Relaxed point defects in TaMg2Ag3O6 (P63/mcm)

Each is one defect in a periodic cell, named by the atoms that it adds and removes. Nearby atoms may have rearranged, and its site needn't be the most stable one. Unless it was free, the lattice is the bulk crystal's, which may come from another functional.

One O vacancy (Ag24Mg16O47Ta8), relaxed in r2SCAN:
95
Lattice="-10.6869 0 0 5.3435 -9.2552 0 0 0 12.4718" pbc="T T T"
Mg 2.628 -7.69 0.007
Mg -5.325 -6.172 0.024
Ta -8.001 -4.644 0
Ta -2.658 -4.611 0
Mg 0.018 -3.083 0.024
Mg -2.716 -1.565 0.007
Ta -5.346 0 0.016
Ta -0.133 0 0.005
O -0.833 -7.757 1.019
O 4.443 -7.768 1.035
O -3.503 -6.078 1.027
O 1.811 -6.105 1.027
O -6.298 -4.636 1.03
O -0.955 -4.619 1.03
O -8.846 -3.177 1.027
O -3.532 -3.15 1.027
O -6.176 -1.498 1.019
O -0.901 -1.488 1.035
O -3.641 0 1.031
Ag -8.979 0 2.596
Ag -6.197 -7.727 3.137
Ag -0.964 -7.736 3.119
Ag -3.567 -6.251 3.126
Ag 1.77 -6.18 3.12
Ag -6.22 -4.629 3.122
Ag -0.877 -4.627 3.122
Ag -3.573 -3.075 3.12
Ag -8.91 -3.004 3.126
Ag -6.308 -1.519 3.119
Ag -0.853 -1.528 3.137
Ag -3.56 0 3.123
O -6.194 -7.766 5.223
O -0.86 -7.779 5.208
O -3.533 -6.11 5.216
O 1.819 -6.108 5.203
O -6.308 -4.628 5.205
O -0.964 -4.627 5.205
O -3.524 -3.147 5.203
O 1.811 -3.146 5.216
O -6.203 -1.476 5.208
O -0.85 -1.489 5.223
O -8.997 0 5.193
O -3.641 0 5.201
Mg -2.68 -7.722 6.24
Mg 2.684 -7.722 6.25
Mg -0.001 -6.173 6.237
Ta -2.675 -4.63 6.224
Ta 2.669 -4.625 6.224
Mg -5.344 -3.082 6.237
Mg -8.024 -1.533 6.24
Mg -2.659 -1.533 6.25
Ta -10.631 0 6.197
Ta -5.349 0 6.229
Mg -5.345 -6.175 6.265
Mg -0.002 -3.08 6.265
O -4.494 -7.78 7.31
O 0.853 -7.777 7.266
O -7.168 -6.094 7.279
O -1.819 -6.107 7.265
O -4.379 -4.623 7.271
O 0.964 -4.632 7.271
O -1.824 -3.162 7.279
O -7.163 -3.148 7.265
O -4.49 -1.478 7.266
O 0.85 -1.475 7.31
O -7.043 0 7.288
O -1.71 0 7.258
Ag 0.894 -7.709 9.342
Ag -1.768 -6.17 9.339
Ag -4.454 -4.635 9.348
Ag 0.89 -4.621 9.348
Ag -7.112 -3.086 9.339
Ag -4.449 -1.546 9.342
Ag -1.794 0 9.316
Ag -4.427 -7.738 9.414
Ag -7.112 -6.185 9.355
Ag -1.768 -3.07 9.355
Ag -9.77 -1.518 9.414
Ag -7.137 0 9.383
O 0.845 -7.786 11.426
O -1.799 -6.082 11.423
O 3.54 -6.132 11.443
O -4.365 -4.64 11.431
O 0.978 -4.615 11.431
O -7.142 -3.174 11.423
O -1.803 -3.123 11.443
O -4.499 -1.469 11.426
O -1.728 0 11.428
O -7.1 0 11.497
O -4.435 -7.843 11.564
O -9.778 -1.412 11.564
Mg -2.62 -7.649 12.458
Mg 0.009 -6.155 12.455
Mg -5.334 -3.1 12.455
Mg -7.963 -1.606 12.458
